Relaxed structures: HfZr2NbZn8

One point defect at a time was put into HfZr2NbZn8: Hf-on-Zn antisite (site 3 of 4); Zr vacancy (next to 1 Hf, 12 Zn and 3 Zr). The perfect cell has 36 atoms. Its lattice was held, and the atoms relaxed.

HfZr2NbZn8 (started in Cm), relaxed in r2SCAN+rVV10:
{"group": "R3m", "cell": {"a": 5.105, "c": 25.131}, "sites": [["Hf", "3a", 0, 0, 0], ["Nb", "3a", 0, 0, 0.6273], ["Zn", "3a", 0, 0, 0.3141], ["Zn", "3a", 0, 0, 0.8145], ["Zn", "9b", 0.0009, 0.5005, 0.5659], ["Zn", "9b", 0.1678, 0.3356, 0.3962], ["Zr", "3a", 0, 0, 0.1262], ["Zr", "3a", 0, 0, 0.5046]]}

A neutral Hf-on-Zn antisite (site 3 of 4) in HfZr2NbZn8 (Cm), 36-atom cell, relaxed in r2SCAN:
36
Lattice="-7.688 -4.4387 0 0 -8.8773 0 -2.5627 1.4796 8.4079" pbc="T T T"
Hf -7.682 -13.3 0.003
Hf -2.573 -4.452 0.003
Zn -7.777 -7.347 0.416
Zn -2.546 -7.386 0.476
Zn -5.127 -2.979 0.476
Nb -7.649 -10.364 1.003
Nb -5.1 -5.949 1.003
Nb -2.597 -1.46 0.991
Hf -6.4 -8.142 2.539
Zn -1.261 -8.113 2.543
Zn -2.559 -5.914 2.542
Zn -7.758 -5.848 2.528
Zn -6.408 -3.704 2.542
Zn -3.855 -3.729 2.543
Zn -1.377 -3.673 2.528
Zn -5.045 -10.427 2.557
Zn -3.743 -8.172 2.557
Zr -7.745 -10.378 4.121
Zr -5.136 -5.858 4.121
Zr -2.513 -1.508 4.107
Zn -5.069 -8.91 4.742
Zn -7.694 -4.428 4.691
Zn -2.575 -4.439 4.691
Zr -2.584 -7.394 5.211
Zr -5.139 -2.943 5.211
Zr -7.654 -7.418 5.264
Zn -8.981 -9.614 6.82
Zn -6.389 -9.632 6.846
Zn -5.104 -7.406 6.846
Zn -8.966 -5.159 6.804
Zn -6.415 -5.17 6.82
Zn -3.841 -5.171 6.813
Zn -7.692 -2.965 6.813
Zn -2.578 -2.972 6.804
Zn -3.851 -0.736 6.798
Hf -7.692 -7.395 8.345

A neutral Hf-on-Zn antisite (site 3 of 4) in HfZr2NbZn8 (Cm), 36-atom cell, relaxed in PBEsol:
36
Lattice="-7.6322 -4.4065 0.0001 0 -8.813 0 -2.5441 1.4688 8.3389" pbc="T T T"
Zn -7.727 -7.289 0.416
Zn -2.532 -7.334 0.472
Zn -5.091 -2.953 0.472
Nb -7.593 -10.283 0.995
Nb -5.067 -5.908 0.995
Nb -2.581 -1.448 0.978
Zn -5.004 -10.351 2.542
Hf -6.355 -8.082 2.521
Zn -3.715 -8.117 2.542
Zn -1.249 -8.048 2.524
Zn -2.541 -5.872 2.525
Zn -7.708 -5.805 2.507
Zn -6.362 -3.677 2.525
Zn -3.831 -3.707 2.524
Zn -1.371 -3.641 2.507
Zr -7.682 -10.297 4.095
Zr -5.1 -5.824 4.095
Zr -2.494 -1.498 4.09
Zn -5.025 -8.849 4.7
Zn -7.637 -4.399 4.652
Zn -2.553 -4.406 4.652
Zr -7.595 -7.366 5.218
Zr -2.556 -7.337 5.166
Zr -5.1 -2.931 5.166
Zn -8.901 -5.123 6.749
Zn -2.558 -2.949 6.748
Zn -3.822 -0.731 6.74
Zn -6.343 -9.561 6.783
Zn -8.914 -9.544 6.761
Zn -5.068 -7.352 6.783
Zn -6.368 -5.135 6.761
Zn -3.811 -5.135 6.756
Zn -7.635 -2.945 6.756
Hf -10.17 -11.73 8.334
Hf -7.643 -7.338 8.273
Hf -5.103 -2.953 8.334

A neutral Hf-on-Zn antisite (site 3 of 4) in HfZr2NbZn8 (Cm), 36-atom cell, relaxed in r2SCAN+rVV10:
36
Lattice="-7.6579 -4.4213 0 0 -8.8426 0 -2.5526 1.4738 8.3771" pbc="T T T"
Hf -7.652 -13.249 0
Hf -2.563 -4.434 0
Zn -7.746 -7.318 0.414
Zn -2.536 -7.358 0.474
Zn -5.107 -2.967 0.474
Nb -7.618 -10.323 0.999
Nb -5.08 -5.926 0.999
Nb -2.588 -1.453 0.986
Zn -5.025 -10.387 2.548
Hf -6.375 -8.109 2.531
Zn -3.728 -8.14 2.548
Zn -1.255 -8.079 2.532
Zn -2.548 -5.891 2.532
Zn -7.729 -5.824 2.517
Zn -6.383 -3.69 2.532
Zn -3.841 -3.717 2.532
Zn -1.373 -3.658 2.517
Zr -7.714 -10.337 4.109
Zr -5.115 -5.836 4.109
Zr -2.503 -1.502 4.096
Zn -5.048 -8.876 4.725
Zn -7.664 -4.411 4.674
Zn -2.564 -4.421 4.674
Zr -7.626 -7.387 5.247
Zr -2.572 -7.364 5.19
Zr -5.119 -2.933 5.19
Zn -8.946 -9.577 6.796
Zn -6.364 -9.595 6.821
Zn -5.083 -7.376 6.821
Zn -3.825 -5.152 6.789
Zn -8.932 -5.138 6.78
Zn -6.39 -5.149 6.796
Zn -7.661 -2.954 6.789
Zn -2.569 -2.96 6.78
Zn -3.836 -0.733 6.773
Hf -7.663 -7.366 8.31

A neutral Zr vacancy (next to 1 Hf, 12 Zn and 3 Zr) in HfZr2NbZn8 (Cm), 36-atom cell, relaxed in r2SCAN:
35
Lattice="-7.688 -4.4387 0 0 -8.8773 0 -2.5627 1.4796 8.4079" pbc="T T T"
Hf -7.689 -13.305 0.013
Hf -2.572 -4.443 0.013
Zn -7.679 -7.403 0.451
Zn -2.575 -7.403 0.488
Zn -5.127 -2.945 0.488
Nb -7.667 -10.342 1.014
Nb -5.128 -5.944 1.014
Nb -2.57 -1.475 1.013
Zn -5.092 -10.35 2.54
Zn -6.374 -8.156 2.451
Zn -3.833 -8.17 2.54
Zn -7.686 -5.902 2.488
Zn -1.294 -3.709 2.488
Zn -1.265 -8.105 2.565
Zn -2.596 -5.919 2.566
Zn -6.423 -3.67 2.566
Zn -3.864 -3.729 2.565
Zr -7.693 -10.136 4.161
Zr -5.319 -6.024 4.161
Zr -2.368 -1.592 4.158
Zn -5.058 -8.916 4.675
Zn -2.636 -4.482 4.687
Zn -7.687 -4.353 4.687
Zr -2.569 -7.397 5.194
Zr -5.129 -2.954 5.194
Zn -9.01 -9.627 6.833
Zn -6.364 -9.628 6.832
Zn -5.094 -7.429 6.832
Zn -3.865 -5.188 6.831
Zn -8.953 -5.137 6.82
Zn -6.419 -5.138 6.833
Zn -2.59 -2.993 6.82
Zn -7.69 -2.937 6.831
Zn -3.827 -0.75 6.811
Hf -7.679 -7.403 8.265

A neutral Zr vacancy (next to 1 Hf, 12 Zn and 3 Zr) in HfZr2NbZn8 (Cm), 36-atom cell, relaxed in PBEsol:
35
Lattice="-7.6322 -4.4065 0.0001 0 -8.813 0 -2.5441 1.4688 8.3389" pbc="T T T"
Hf -7.632 -13.209 0.006
Hf -2.553 -4.412 0.006
Zn -2.555 -7.35 0.484
Zn -7.624 -7.349 0.452
Zn -5.088 -2.925 0.484
Nb -7.615 -10.268 1.004
Nb -5.091 -5.897 1.004
Nb -2.549 -1.466 1.001
Zn -6.33 -8.096 2.444
Zn -5.055 -10.275 2.521
Zn -3.805 -8.11 2.521
Zn -1.257 -8.048 2.546
Zn -7.63 -5.86 2.479
Zn -2.577 -5.876 2.545
Zn -3.835 -3.701 2.546
Zn -1.285 -3.681 2.479
Zn -6.376 -3.643 2.545
Zr -7.637 -10.079 4.13
Zr -5.267 -5.972 4.13
Zr -2.366 -1.572 4.128
Zn -5.028 -8.848 4.637
Zn -2.611 -4.446 4.648
Zn -7.632 -4.329 4.648
Zr -2.55 -7.343 5.153
Zr -5.092 -2.933 5.153
Zn -8.941 -9.555 6.772
Zn -6.322 -9.557 6.771
Zn -5.061 -7.372 6.771
Zn -8.889 -5.105 6.762
Zn -6.372 -5.106 6.772
Zn -3.834 -5.148 6.772
Zn -2.568 -2.969 6.762
Zn -7.635 -2.918 6.772
Zn -3.802 -0.743 6.754
Hf -7.623 -7.349 8.197

A neutral Zr vacancy (next to 1 Hf, 12 Zn and 3 Zr) in HfZr2NbZn8 (Cm), 36-atom cell, relaxed in r2SCAN+rVV10:
35
Lattice="-7.6579 -4.4213 0 0 -8.8426 0 -2.5526 1.4738 8.3771" pbc="T T T"
Hf -7.658 -13.254 0.01
Hf -2.561 -4.426 0.01
Zn -7.648 -7.375 0.449
Zn -2.564 -7.374 0.486
Zn -5.107 -2.935 0.486
Nb -7.636 -10.302 1.013
Nb -5.107 -5.921 1.013
Nb -2.561 -1.469 1.011
Zn -6.35 -8.124 2.441
Zn -5.072 -10.309 2.53
Zn -3.818 -8.138 2.53
Zn -7.657 -5.88 2.478
Zn -1.289 -3.693 2.478
Zn -1.26 -8.074 2.555
Zn -2.586 -5.895 2.555
Zn -6.398 -3.656 2.555
Zn -3.848 -3.715 2.555
Zr -2.353 -1.589 4.149
Zr -7.664 -10.089 4.152
Zr -5.305 -6.003 4.152
Zn -5.039 -8.881 4.659
Zn -2.626 -4.465 4.67
Zn -7.657 -4.336 4.67
Zr -2.56 -7.367 5.172
Zr -5.11 -2.942 5.172
Zn -8.974 -9.587 6.808
Zn -6.34 -9.589 6.808
Zn -5.076 -7.4 6.808
Zn -3.85 -5.167 6.806
Zn -8.918 -5.119 6.795
Zn -6.395 -5.12 6.808
Zn -2.578 -2.981 6.795
Zn -7.661 -2.925 6.806
Zn -3.812 -0.747 6.786
Hf -7.649 -7.374 8.231
